Relaxed point defects in AlIn4As4Sb (I-4)

Each is one defect in a periodic cell, named by the atoms that it adds and removes. Nearby atoms may have rearranged, and its site needn't be the most stable one. Unless it was free, the lattice is the bulk crystal's, which may come from another functional.

As in place of one In atom (Al5As21In19Sb5, charge -5, atomic moments summing to 0.5 μB), loosely relaxed in r2SCAN:
50
Lattice="0 9.6425 0 -9.6425 0 0 -4.8213 4.8213 15.2633" pbc="T T T"
In -5.832 7.697 0.005
In -7.593 3.889 0.075
In -1.957 6.01 0.101
As -8.685 1.867 1.391
As -0.499 7.766 1.443
As -2.907 3.955 1.544
Sb -4.675 9.698 1.571
As -6.493 5.71 1.688
In -0.977 2.809 2.97
In -2.426 8.608 3.002
In -6.755 1.194 3.097
Al -4.631 4.811 3.095
In -7.682 6.516 3.948
As -3.741 6.743 4.318
As -5.631 3.026 4.617
As -8.011 9.075 4.632
As -1.992 10.665 4.62
Sb -9.662 4.746 4.763
As -5.803 6.21 5.965
Al -9.905 9.774 6.089
In -2.147 5.891 6.234
In -7.711 3.446 6.309
In -4.069 11.116 6.447
Sb -6.378 8.72 6.697
As -10.858 8.026 7.54
As -3.112 3.877 7.718
As -8.772 11.21 7.776
As -6.917 5.283 8.058
In -8.436 7.485 8.579
In -3.403 9.235 8.888
In -10.652 2.957 9.114
In -6.264 10.539 9.237
Al -4.805 4.82 9.269
As -3.93 6.842 10.429
Sb -9.51 5.142 10.475
As -7.789 8.862 10.812
As -11.468 10.645 10.752
As -5.649 12.711 10.769
In -11.652 5.927 12.087
In -5.852 7.58 12.069
In -7.698 3.903 12.238
Al -9.642 9.741 12.168
In -13.336 11.763 12.231
As -10.557 7.917 13.593
Sb -4.826 9.668 13.712
As -8.75 11.543 13.669
As -6.619 5.753 13.842
As -12.546 13.715 13.822
In -8.622 6.929 15.132
Al -14.418 4.83 15.258

As in place of one Al atom (Al4As21In20Sb5, charge -2), loosely relaxed in r2SCAN:
50
Lattice="0 9.6425 0 -9.6425 0 0 -4.8213 4.8213 15.2633" pbc="T T T"
In -7.568 4.027 0.144
In -2.096 5.816 0.099
As -0.661 0.399 0.481
As -8.3 1.962 1.493
As -1.02 7.744 1.546
As -3.054 3.895 1.625
As -6.538 5.906 1.647
Sb -4.758 9.644 1.566
In -1.041 2.36 2.561
In -8.648 6.806 2.999
Al -4.814 4.848 3.076
In -2.815 8.545 3.265
In -6.707 10.668 3.281
Sb -9.743 4.62 4.394
As -5.668 3.065 4.579
As -3.965 6.591 4.607
As -7.847 8.722 4.686
As -1.783 10.537 4.684
In -3.732 2.078 6.046
In -7.685 3.851 6.127
In -1.941 5.795 6.14
In -5.89 7.591 6.081
Al -9.636 9.647 6.126
As -10.535 7.82 7.534
As -8.715 11.469 7.538
Sb -4.797 9.656 7.628
As -2.986 3.946 7.749
As -6.664 5.7 7.751
In -8.628 6.873 9.096
In -10.655 12.426 9.067
Al -4.831 4.821 9.175
In -6.833 10.697 9.247
In -12.419 8.581 9.25
As -3.924 6.61 10.626
As -5.682 12.654 10.626
Sb -9.696 4.843 10.678
As -11.442 10.531 10.738
As -7.811 8.767 10.763
In -5.848 7.614 12.162
Al -9.639 9.653 12.186
In -13.328 11.743 12.177
In -7.641 13.429 12.245
In -11.738 5.751 12.391
As -10.703 7.924 13.578
As -8.737 11.453 13.629
As -6.968 5.822 13.739
Sb -4.836 9.693 13.75
As -12.793 13.58 13.936
In -10.681 12.557 15.084
In -8.857 6.957 15.17

As in place of one Al atom (Al4As21In20Sb5, charge -4), loosely relaxed in r2SCAN:
50
Lattice="0 9.6425 0 -9.6425 0 0 -4.8213 4.8213 15.2633" pbc="T T T"
In -2.027 5.793 0.154
As -9.608 0.935 1.155
As -0.943 7.897 1.32
Sb -4.73 9.616 1.434
As -6.566 5.948 1.548
As -3.172 3.858 1.569
As -8.163 2.823 2.04
In -1.305 2.402 2.788
In -8.768 6.768 2.834
Al -4.921 4.801 3.008
In -2.764 8.458 3.107
In -6.78 10.58 3.058
Sb -9.774 4.621 4.4
As -5.665 2.956 4.522
As -3.979 6.554 4.507
As -7.904 8.664 4.575
As -1.944 10.403 4.78
In -5.922 7.573 5.966
In -3.806 2.067 6.106
In -7.664 3.781 6.058
In -1.985 5.797 6.123
Al -9.658 9.599 6.067
As -10.558 7.8 7.521
As -8.747 11.422 7.482
Sb -4.856 9.59 7.609
As -2.997 3.938 7.746
As -6.673 5.668 7.674
In -10.666 12.374 9.047
Al -4.858 4.778 9.137
In -8.648 6.802 9.062
In -12.449 8.563 9.231
In -6.875 10.649 9.229
As -3.958 6.585 10.568
As -5.743 12.628 10.582
Sb -9.652 4.75 10.653
As -7.806 8.687 10.73
As -11.473 10.498 10.739
Al -9.61 9.623 12.13
In -5.903 7.465 12.191
In -13.405 11.726 12.169
In -11.749 5.674 12.279
In -7.559 3.919 12.361
As -10.517 7.766 13.464
As -8.659 11.389 13.557
Sb -4.814 9.6 13.686
As -12.793 13.578 13.922
As -6.413 5.652 14.024
In -8.57 6.827 15.016
In -10.615 12.513 14.961
In -12.187 8.821 15.187

As in place of one Al atom (Al4As21In20Sb5, charge -6), relaxed in r2SCAN:
50
Lattice="0 9.6425 0 -9.6425 0 0 -4.8213 4.8213 15.2633" pbc="T T T"
In -3.996 2.278 0.001
In -5.681 7.623 0.018
As -8.207 0.934 0.151
In -2.019 5.829 0.273
In -7.671 3.74 0.594
As -0.931 7.918 1.505
Sb -4.976 9.82 1.642
As -3.008 3.955 1.813
As -6.649 5.936 1.792
In -10.033 2.245 2.042
In -7.28 1.426 2.983
Al -4.824 4.947 3.127
In -8.72 6.939 3.16
In -2.817 8.815 3.184
Sb -9.73 4.58 4.355
As -5.679 3.097 4.571
As -3.881 6.738 4.561
As -1.705 10.743 4.643
As -7.815 8.907 4.712
In -3.729 2.068 6.025
In -5.897 7.633 6.025
In -7.658 3.918 6.138
In -11.558 5.788 6.099
Al -9.695 9.689 6.126
As -10.496 7.791 7.53
As -8.768 11.533 7.571
Sb -4.817 9.663 7.676
As -3.019 3.976 7.777
As -6.615 5.756 7.795
Al -4.823 4.832 9.248
In -8.616 6.838 9.163
In -12.407 8.469 9.223
In -10.666 12.528 9.162
In -6.894 10.71 9.262
As -11.419 10.439 10.652
As -5.826 12.71 10.658
Sb -9.867 4.994 10.837
As -3.988 6.626 10.754
As -7.842 8.788 10.823
In -3.911 11.338 11.945
In -5.964 7.595 12.332
Al -9.64 9.735 12.263
In -7.745 3.97 12.368
In -11.982 6.001 12.843
As -12.111 13.015 13.284
As -8.589 11.469 13.692
As -10.695 8.156 13.754
Sb -4.772 9.58 13.925
As -6.863 5.798 14.021
As -4.665 13.662 14.447

As in place of one Al atom (Al4As21In20Sb5, charge -1, atomic moments summing to 0.5 μB), loosely relaxed in r2SCAN:
50
Lattice="0 9.6425 0 -9.6425 0 0 -4.8213 4.8213 15.2633" pbc="T T T"
In -7.581 3.92 0.098
In -2.103 5.768 0.051
As -0.914 0.442 0.663
As -8.547 1.923 1.497
As -0.999 7.71 1.494
Sb -4.808 9.615 1.53
As -3.039 3.874 1.62
As -6.556 5.821 1.602
In -0.969 2.754 2.91
In -8.575 6.878 2.95
Al -4.808 4.842 3.057
In -6.771 1.033 3.197
In -2.805 8.586 3.202
As -5.692 3.049 4.525
Sb -9.652 4.838 4.556
As -3.942 6.613 4.554
As -7.831 8.749 4.677
As -1.787 10.558 4.67
In -3.764 2.059 6.022
In -5.87 7.593 6.049
Al -9.641 9.653 6.114
In -7.615 3.822 6.183
In -2.017 5.842 6.207
As -10.536 7.845 7.548
As -8.721 11.458 7.54
Sb -4.802 9.645 7.62
As -2.997 3.92 7.736
As -6.636 5.719 7.747
In -8.624 6.864 9.089
In -10.652 12.422 9.072
Al -4.82 4.818 9.171
In -6.839 10.66 9.241
In -12.423 8.605 9.257
As -3.881 6.599 10.609
As -5.677 12.628 10.593
Sb -9.663 4.832 10.677
As -7.814 8.736 10.774
As -11.441 10.535 10.752
In -5.799 7.607 12.124
Al -9.644 9.634 12.189
In -13.342 11.754 12.173
In -7.615 13.375 12.225
In -11.714 5.721 12.383
As -10.642 7.863 13.59
As -8.755 11.439 13.625
As -6.845 5.755 13.725
Sb -4.816 9.678 13.72
As -12.822 13.591 13.94
In -10.727 12.511 15.06
In -8.77 6.885 15.153

As in place of one Al atom (Al4As21In20Sb5, charge -3, atomic moments summing to 0.5 μB), loosely relaxed in r2SCAN:
50
Lattice="0 9.6425 0 -9.6425 0 0 -4.8213 4.8213 15.2633" pbc="T T T"
In -2.004 5.815 0.153
As -9.799 0.967 0.941
As -0.911 7.932 1.337
Sb -4.715 9.612 1.443
As -3.192 3.89 1.538
As -6.57 5.908 1.563
As -8.252 2.665 2.065
In -1.368 2.435 2.781
In -8.742 6.774 2.85
Al -4.913 4.812 3.02
In -2.762 8.457 3.116
In -6.687 10.573 3.125
Sb -9.769 4.625 4.387
As -5.654 2.974 4.532
As -3.964 6.553 4.515
As -7.883 8.667 4.589
As -1.913 10.404 4.76
In -5.903 7.578 5.97
In -3.785 2.06 6.106
In -7.667 3.782 6.061
In -1.971 5.802 6.129
Al -9.634 9.607 6.078
As -10.546 7.809 7.528
As -8.723 11.426 7.495
Sb -4.847 9.597 7.615
As -2.974 3.935 7.75
As -6.671 5.672 7.665
Al -4.85 4.787 9.126
In -8.639 6.806 9.059
In -10.639 12.379 9.054
In -12.436 8.576 9.232
In -6.855 10.649 9.234
As -3.941 6.587 10.557
As -5.707 12.623 10.583
Sb -9.642 4.762 10.674
As -7.807 8.694 10.724
As -11.46 10.513 10.74
Al -9.615 9.615 12.131
In -5.86 7.535 12.154
In -13.385 11.71 12.186
In -11.755 5.669 12.285
In -7.566 13.465 12.322
As -10.557 7.777 13.474
As -8.673 11.375 13.587
Sb -4.791 9.597 13.73
As -6.535 5.689 13.897
As -12.801 13.582 13.941
In -8.632 6.841 15.015
In -10.632 12.502 14.992
In -12.206 8.756 15.259

As in place of one Al atom (Al4As21In20Sb5, charge -5, atomic moments summing to 0.5 μB), loosely relaxed in r2SCAN:
50
Lattice="0 9.6425 0 -9.6425 0 0 -4.8213 4.8213 15.2633" pbc="T T T"
In -4.007 2.246 0.007
In -5.609 7.622 0.035
As -8.541 1.126 0.142
In -2.013 5.752 0.178
In -7.618 3.78 0.567
As -0.93 7.784 1.516
Sb -4.955 9.815 1.659
As -2.962 3.908 1.775
As -6.547 5.918 1.796
In -10.075 2.386 2.33
In -7.28 1.451 2.901
Al -4.746 4.912 3.142
In -8.6 6.954 3.143
In -2.794 8.807 3.171
Sb -9.662 4.657 4.398
As -5.646 3.07 4.531
As -3.843 6.737 4.548
As -1.688 10.696 4.649
As -7.766 8.932 4.678
In -3.721 2.063 6
In -5.882 7.627 6.022
In -7.588 3.89 6.137
In -11.556 5.807 6.129
Al -9.646 9.668 6.111
As -10.486 7.806 7.544
As -8.731 11.521 7.545
As -3.002 3.955 7.743
Sb -4.791 9.663 7.652
As -6.61 5.745 7.798
In -10.635 2.879 9.116
Al -4.806 4.826 9.22
In -8.635 6.804 9.176
In -12.405 8.505 9.241
In -6.865 10.7 9.247
As -5.774 12.693 10.643
As -3.973 6.616 10.726
As -11.401 10.477 10.664
Sb -9.935 4.966 10.843
As -7.837 8.778 10.794
In -3.834 11.421 12.001
Al -9.641 9.687 12.242
In -7.774 3.912 12.268
In -5.934 7.61 12.281
In -12.091 5.984 12.885
As -12.3 13.078 13.607
As -10.691 8.097 13.744
As -8.604 11.446 13.661
As -6.982 5.812 13.878
Sb -4.729 9.581 13.878
As -5.016 13.725 14.584

As in place of one Al atom (Al4As21In20Sb5, charge -7, atomic moments summing to 0.5 μB), loosely relaxed in r2SCAN:
50
Lattice="0 9.6425 0 -9.6425 0 0 -4.8213 4.8213 15.2633" pbc="T T T"
In -5.702 7.676 0.028
As -8.164 0.816 0.068
In -2.028 5.874 0.34
In -7.672 3.72 0.59
As -0.968 7.988 1.551
Sb -4.962 9.863 1.658
As -3.034 3.977 1.838
As -6.698 5.966 1.787
In -10.026 2.121 1.862
In -7.326 1.404 2.963
Al -4.863 4.974 3.116
In -8.798 6.929 3.169
In -2.839 8.816 3.239
Sb -9.753 4.53 4.338
As -5.695 3.092 4.557
As -3.919 6.742 4.596
As -1.705 10.774 4.644
As -7.842 8.885 4.724
In -3.734 2.087 6.023
In -7.673 3.911 6.124
In -1.924 5.771 6.086
In -5.928 7.638 6.054
Al -9.715 9.696 6.124
As -10.498 7.779 7.515
As -8.78 11.531 7.577
Sb -4.814 9.672 7.679
As -3.024 3.986 7.796
As -6.623 5.742 7.798
In -8.609 6.852 9.164
In -12.394 8.467 9.217
In -10.663 12.541 9.184
Al -4.83 4.847 9.257
In -6.899 10.726 9.261
As -4.014 6.654 10.748
As -11.425 10.437 10.657
As -5.84 12.728 10.655
Sb -9.837 5.017 10.85
As -7.843 8.807 10.829
In -3.942 11.336 11.945
Al -9.636 9.765 12.283
In -7.705 4.008 12.424
In -5.978 7.615 12.373
In -12.001 6.027 12.828
As -11.959 12.99 13.135
As -8.571 11.492 13.717
As -10.684 8.167 13.754
Sb -4.789 9.61 13.96
As -6.774 5.806 14.089
As -14.111 13.385 14.395
In -8.773 7.118 15.242

Sb in place of one Al atom (Al9As40In40Sb11, charge +2), relaxed in r2SCAN:
100
Lattice="-9.6425 9.6425 6.1053 4.8213 14.4638 3.0527 -9.6425 0 -12.2107" pbc="T T T"
As -8.701 1.936 -10.667
In -8.634 6.861 -9.252
In -10.752 2.813 -9.175
In -6.906 10.58 -9.125
Sb -4.824 14.465 -9.148
As -5.733 3.033 -7.705
As -13.543 6.628 -7.721
Sb -9.634 4.833 -7.614
As -5.771 12.533 -7.623
Sb -9.669 14.453 -7.623
As -7.847 8.718 -7.522
As -11.449 10.556 -7.531
In -5.837 7.589 -6.193
In -13.431 11.693 -6.191
In -15.412 7.565 -6.127
Al -9.65 9.641 -6.096
In -3.724 11.646 -6.121
Al -9.666 19.293 -6.084
In -7.601 3.804 -5.99
In -11.683 5.832 -5.995
In -11.699 15.486 -5.998
In -7.673 13.481 -5.949
As -10.553 7.838 -4.665
As -8.74 11.438 -4.653
As -10.553 17.478 -4.663
Sb -4.841 9.628 -4.563
Sb -14.452 9.655 -4.57
Sb -14.456 19.266 -4.571
As -3.034 3.918 -4.49
As -6.63 5.736 -4.476
As -12.658 13.555 -4.478
As -3.009 13.554 -4.453
As -16.266 15.39 -4.471
As -6.639 15.376 -4.451
In -8.63 6.858 -3.139
In -10.667 12.42 -3.133
In -1.001 12.412 -3.121
In -8.647 16.507 -3.114
Al -4.822 4.83 -3.045
In -2.776 8.63 -2.957
Al -14.458 14.462 -3.049
Al -4.821 14.463 -3.03
In -12.417 18.248 -2.951
In -12.413 8.618 -2.95
In -16.441 10.626 -2.895
In -6.867 10.661 -2.941
As -5.744 3.023 -1.623
As -3.917 6.638 -1.616
As -5.731 12.659 -1.611
As -13.558 16.266 -1.612
As -3.916 16.274 -1.61
As -1.935 0.952 -1.525
Sb -9.658 14.461 -1.516
Sb -0.019 14.487 -1.522
As -7.846 8.73 -1.432
As -11.454 10.552 -1.43
As -1.816 10.555 -1.426
As -7.837 18.374 -1.424
As -11.439 20.169 -1.421
In -5.847 7.602 -0.101
In -13.439 11.684 -0.093
In -3.808 11.683 -0.086
In -5.842 17.241 -0.085
Al -9.645 9.642 -0.009
Al -0.012 9.628 -0.009
In 2.005 13.369 0.031
Al -9.629 19.273 0.019
In -2.055 5.86 0.095
In -7.595 13.47 0.082
In -11.687 15.487 0.098
In -2.058 15.478 0.104
As -10.561 7.831 1.412
As -0.915 7.841 1.442
As 0.878 11.439 1.431
As -8.735 11.461 1.411
As -10.557 17.481 1.443
As -8.739 21.097 1.436
Sb -4.814 9.626 1.525
Sb -4.828 19.283 1.525
As -3.037 3.944 1.632
As -6.626 5.735 1.612
As -3.025 13.552 1.622
As -6.631 15.38 1.626
In -10.628 12.493 2.907
In -1.04 12.416 2.962
Al -4.817 14.481 3.048
In -8.622 16.514 2.956
In 0.938 16.542 3.031
In -6.832 10.741 3.082
In -2.793 18.269 3.144
In -6.873 20.281 3.13
In -2.774 8.632 3.155
As -5.707 12.673 4.487
As -3.909 16.276 4.491
As -7.722 8.695 4.58
Sb -9.657 14.485 4.587
As -7.841 18.374 4.675
In -5.842 17.24 6.002
In -3.849 21.256 5.961
In -7.566 13.522 6.143

Sb in place of one In atom (Al10As40In39Sb11, charge +2), loosely relaxed in r2SCAN:
100
Lattice="-9.6425 9.6425 6.1053 4.8213 14.4638 3.0527 -9.6425 0 -12.2107" pbc="T T T"
As -8.748 1.803 -10.789
In -10.683 2.764 -9.277
In -8.644 6.78 -9.305
In -6.83 10.689 -9.111
As -5.741 2.977 -7.732
As -13.567 6.628 -7.738
As -5.755 12.677 -7.737
Sb -9.686 4.811 -7.645
As -7.855 8.715 -7.571
As -11.431 10.543 -7.549
In -3.796 11.718 -6.273
In -15.487 7.614 -6.224
Sb -5.84 7.62 -6.174
In -13.445 11.679 -6.197
In -7.635 3.766 -6.087
Al -9.662 9.648 -6.062
In -11.718 5.833 -6.021
In -7.622 13.474 -6.03
In -11.703 15.478 -6.03
As -10.587 7.836 -4.681
As -8.753 11.477 -4.681
As -10.57 17.469 -4.676
Sb -14.474 9.642 -4.591
Sb -4.818 9.684 -4.554
As -3.018 3.888 -4.501
As -6.666 5.734 -4.491
As -3.033 13.523 -4.489
As -12.678 13.573 -4.477
As -16.278 15.363 -4.527
As -6.642 15.381 -4.495
In -1.013 12.413 -3.155
In -8.635 16.509 -3.155
Al -4.771 4.827 -3.056
In -8.694 6.912 -3.119
In -10.692 12.421 -3.145
Al -14.53 14.418 -3.075
Al -4.835 14.464 -3.074
In -12.447 8.631 -2.961
In -16.531 10.627 -2.986
In -12.422 18.325 -2.992
In -2.736 8.578 -2.935
In -6.949 10.678 -2.938
As -5.755 3.04 -1.656
As -3.912 6.629 -1.609
As -5.74 12.656 -1.636
As -13.554 16.26 -1.607
As -3.92 16.271 -1.63
Sb -0.013 14.448 -1.524
Sb -9.668 14.47 -1.547
As -1.827 0.91 -1.446
As -7.844 8.735 -1.416
As -11.456 10.549 -1.442
As -1.825 10.557 -1.445
As -7.851 18.371 -1.441
As -11.44 20.208 -1.444
In -5.838 7.6 -0.079
In -13.453 11.653 -0.095
In -3.817 11.682 -0.092
In -5.852 17.238 -0.107
Al -9.66 9.644 0.007
Al -0.004 9.631 -0.019
Al -9.64 19.289 -0.007
In -2.038 5.821 0.103
In -7.622 13.447 0.083
In 2.04 13.435 0.088
In -11.648 15.461 0.149
In -2.05 15.477 0.079
As -10.562 7.833 1.427
As -0.914 7.843 1.434
As 0.892 11.435 1.431
As -8.741 11.452 1.426
As -10.542 17.486 1.433
As -8.735 21.088 1.426
Sb -4.828 9.645 1.525
Sb -4.819 19.275 1.504
As -3.041 3.905 1.613
As -6.639 5.731 1.612
As -3.021 13.553 1.605
As -6.632 15.37 1.602
In 1.002 16.518 2.933
In -10.658 12.411 2.962
In -1.027 12.424 2.954
Al -4.826 14.456 3.036
In -8.618 16.487 2.958
In -2.789 8.622 3.139
In -6.872 10.656 3.136
In -2.783 18.271 3.137
In -6.859 20.303 3.125
As -5.722 12.65 4.472
As -3.918 16.268 4.464
Sb -9.656 14.459 4.574
Sb -0.02 14.478 4.558
As -7.844 18.376 4.646
As -7.854 8.733 4.66
In -5.85 17.234 5.973
In -3.808 21.332 5.999
Al -9.655 9.65 6.082
Al -0.018 19.283 6.101
In -7.606 13.419 6.165
Sb -4.831 19.27 7.598
